Relaxed structures: Pnma PtSi(100) on F-43m BeS(111)A

2 cells of PtSi(100) on 4 of BeS(111)A, with [01-1] along [10-1]; the film is strained by +0.4% and −4.6% in the plane and +2.9% along its normal. The learned potential PET-MAD placed the film on the substrate, for up to three pairs of terminations. DFT then relaxed up to 6 Å on each side of the interface, with the rest of the substrate held and the rest of the film rigid, and the same atoms of each slab alone.

The interface (32 Be, 20 Pt, 32 S and 20 Si atoms), relaxed in r2SCAN+rVV10:
104
Lattice="6.8798 0 0 3.4399 5.9581 0 0 0 50.4" pbc="T T F"
Be 1.72 2.975 7.363
S 1.721 1.044 7.83
S 5.16 0.992 7.802
S 3.393 3.945 7.824
S 6.924 3.944 7.823
Be 5.157 4.962 8.512
Be 3.545 1.925 8.628
Be 6.775 1.925 8.629
Be 8.598 5.085 8.627
S 5.161 4.962 10.622
S 3.441 1.986 10.708
S 6.879 1.985 10.709
S 8.601 4.966 10.707
Be 3.444 0.003 11.383
Be 6.877 0.002 11.383
Be 1.72 2.979 11.39
Be 5.16 2.973 11.384
S 0 0 13.479
S 3.44 0 13.479
S 1.72 2.979 13.479
S 5.16 2.979 13.479
Be 1.72 0.993 14.181
Be 5.16 0.993 14.181
Be 3.44 3.972 14.181
Be 6.88 3.972 14.181
S 1.72 0.993 16.287
S 5.16 0.993 16.287
S 3.44 3.972 16.287
S 6.88 3.972 16.287
Be 3.44 1.986 16.989
Be 6.88 1.986 16.989
Be 5.16 4.965 16.989
Be 8.6 4.965 16.989
S 3.44 1.986 19.096
S 6.88 1.986 19.096
S 5.16 4.965 19.096
S 8.6 4.965 19.096
Be 0 0 19.798
Be 3.44 0 19.798
Be 1.72 2.979 19.798
Be 5.16 2.979 19.798
S 0 0 21.905
S 3.44 0 21.905
S 1.72 2.979 21.905
S 5.16 2.979 21.905
Be 1.72 0.993 22.607
Be 5.16 0.993 22.607
Be 3.44 3.972 22.607
Be 6.88 3.972 22.607
S 1.722 0.994 24.707
S 5.153 0.98 24.707
S 3.426 3.971 24.707
S 6.879 3.971 24.721
Be 6.865 1.965 25.324
Be 5.135 4.962 25.324
Be 3.454 1.993 25.417
Be 8.607 4.968 25.509
S 3.458 1.995 27.493
S 6.971 2.086 27.504
S 5.294 4.991 27.504
S 8.752 5.051 27.541
Be 5.155 2.974 28.129
Be 3.64 0.007 28.246
Be 1.827 3.147 28.247
Si 6.885 1.864 29.659
Si 5.059 5.028 29.659
Pt 4.884 2.818 30.493
Pt 3.546 0.109 30.667
Pt 1.869 3.013 30.667
Pt 9.989 5.764 30.697
Si 6.789 3.917 31.566
Si 1.596 0.919 31.686
Si 5.04 0.935 32.419
Si 3.33 3.896 32.419
Pt 5.391 3.112 33.423
Pt 0.214 0.124 33.538
Pt 8.257 2.769 33.554
Pt 6.528 5.764 33.554
Si 3.436 1.981 34.483
Si 8.568 4.944 34.495
Si 6.835 1.962 35.337
Si 5.115 4.941 35.337
Pt 4.776 2.749 36.319
Pt 9.935 5.728 36.319
Pt 3.644 0.108 36.397
Pt 1.924 3.087 36.397
Si 1.583 0.898 37.375
Si 6.743 3.877 37.375
Si 4.99 0.882 38.26
Si 3.27 3.861 38.26
Pt 0.177 0.086 39.161
Pt 8.194 2.729 39.246
Pt 5.337 3.065 39.161
Pt 6.474 5.709 39.246
Si 3.371 1.933 40.336
Si 8.531 4.912 40.336
Si 6.856 1.967 41.151
Si 5.136 4.946 41.151
Pt 4.854 2.798 42.039
Pt 10.013 5.777 42.039
Pt 3.623 0.101 42.168
Pt 1.903 3.08 42.168
Si 1.578 0.905 43.05
Si 6.738 3.884 43.05

The strained slab of Pnma PtSi(100) alone (20 Pt and 20 Si atoms), relaxed in r2SCAN+rVV10:
40
Lattice="6.8798 0 0 3.4399 5.9581 0 0 0 26.88" pbc="T T F"
Si 6.821 1.941 6.781
Si 5.1 4.92 6.776
Pt 4.765 2.741 7.66
Pt 9.925 5.718 7.661
Pt 3.534 0.044 7.842
Pt 1.813 3.022 7.847
Si 1.528 0.87 8.691
Si 6.686 3.852 8.691
Si 5.066 0.929 9.496
Si 3.346 3.908 9.495
Pt 0.246 0.133 10.617
Pt 5.406 3.112 10.617
Pt 8.259 2.772 10.707
Pt 6.538 5.75 10.706
Si 3.439 1.974 11.584
Si 8.6 4.953 11.584
Si 6.834 1.948 12.469
Si 5.114 4.928 12.469
Pt 3.643 0.095 13.529
Pt 4.774 2.735 13.451
Pt 1.923 3.074 13.529
Pt 9.934 5.714 13.451
Si 1.581 0.885 14.507
Si 6.741 3.864 14.507
Si 4.989 0.869 15.392
Si 3.269 3.848 15.392
Pt 0.175 0.073 16.293
Pt 5.335 3.052 16.293
Pt 8.193 2.716 16.379
Pt 6.473 5.695 16.379
Si 3.37 1.92 17.468
Si 8.529 4.899 17.468
Si 6.855 1.954 18.284
Si 5.135 4.933 18.284
Pt 4.852 2.785 19.172
Pt 10.012 5.764 19.172
Pt 3.622 0.087 19.3
Pt 1.902 3.067 19.3
Si 1.576 0.891 20.182
Si 6.736 3.87 20.182

The interface (32 Be, 20 Pt, 32 S and 20 Si atoms), relaxed in r2SCAN+rVV10:
104
Lattice="6.8798 0 0 3.4399 5.9581 0 0 0 50.4" pbc="T T F"
S 1.736 1 7.074
S 5.148 0.998 7.072
S 3.438 3.955 7.072
Be 6.881 1.561 7.916
Be 3.443 1.986 7.853
Be 4.793 5.174 7.914
Be 8.964 5.174 7.917
S 6.879 2.005 9.935
S 5.176 4.955 9.935
S 8.582 4.955 9.939
S 3.44 1.985 9.961
Be 3.438 0.021 10.645
Be 1.738 2.967 10.645
Be 5.141 2.969 10.644
Be 3.44 5.957 10.652
S 0 0 12.742
S 3.44 0 12.742
S 1.72 2.979 12.742
S 5.16 2.979 12.742
Be 1.72 0.993 13.444
Be 5.16 0.993 13.444
Be 3.44 3.972 13.444
Be 6.88 3.972 13.444
S 1.72 0.993 15.551
S 5.16 0.993 15.551
S 3.44 3.972 15.551
S 6.88 3.972 15.551
Be 3.44 1.986 16.253
Be 6.88 1.986 16.253
Be 5.16 4.965 16.253
Be 8.6 4.965 16.253
S 3.44 1.986 18.36
S 6.88 1.986 18.36
S 5.16 4.965 18.36
S 8.6 4.965 18.36
Be 0 0 19.062
Be 3.44 0 19.062
Be 1.72 2.979 19.062
Be 5.16 2.979 19.062
S 0 0 21.168
S 3.44 0 21.168
S 1.72 2.979 21.168
S 5.16 2.979 21.168
Be 1.72 0.993 21.87
Be 5.16 0.993 21.87
Be 3.44 3.972 21.87
Be 6.88 3.972 21.87
S 1.723 0.995 23.982
S 5.158 0.994 23.974
S 3.44 3.971 23.974
S 6.872 3.968 23.962
Be 3.442 1.988 24.691
Be 6.881 1.988 24.669
Be 5.161 4.966 24.669
Be 8.588 4.958 24.661
S 8.573 4.95 26.74
S 3.442 1.988 26.82
S 6.897 1.993 26.79
S 5.174 4.977 26.791
Be 5.169 2.985 27.213
Be 10.283 5.938 27.375
Be 3.474 0 27.555
Be 8.616 3.01 27.555
S 10.153 5.863 29.403
Si 8.517 2.963 29.798
Si 6.823 5.897 29.798
Pt 6.516 3.763 30.84
Pt 1.416 0.819 30.863
Pt 5.28 1.084 30.935
Pt 3.577 4.033 30.936
Si 3.303 1.908 31.848
Si 8.382 4.841 31.887
Si 6.721 1.947 32.746
Si 5.045 4.852 32.746
Pt 1.915 1.11 33.714
Pt 4.773 0.784 33.795
Pt 3.064 3.746 33.795
Pt 7.089 4.096 33.807
Si 10.273 5.933 34.741
Si 5.096 2.943 34.785
Si 8.53 2.944 35.608
Si 6.81 5.923 35.608
Pt 1.31 0.752 36.59
Pt 6.47 3.731 36.59
Pt 5.339 1.09 36.668
Pt 3.619 4.069 36.668
Si 3.277 1.88 37.646
Si 8.437 4.859 37.646
Si 6.685 1.864 38.531
Si 4.965 4.843 38.531
Pt 1.871 1.068 39.432
Pt 7.031 4.047 39.432
Pt 4.729 0.733 39.517
Pt 3.009 3.712 39.517
Si 5.066 2.916 40.607
Si 10.226 5.894 40.607
Si 8.551 2.949 41.422
Si 6.831 5.928 41.422
Pt 1.388 0.801 42.31
Pt 6.548 3.78 42.31
Pt 5.318 1.083 42.439
Pt 3.598 4.062 42.439
Si 3.272 1.887 43.321
Si 8.432 4.866 43.321
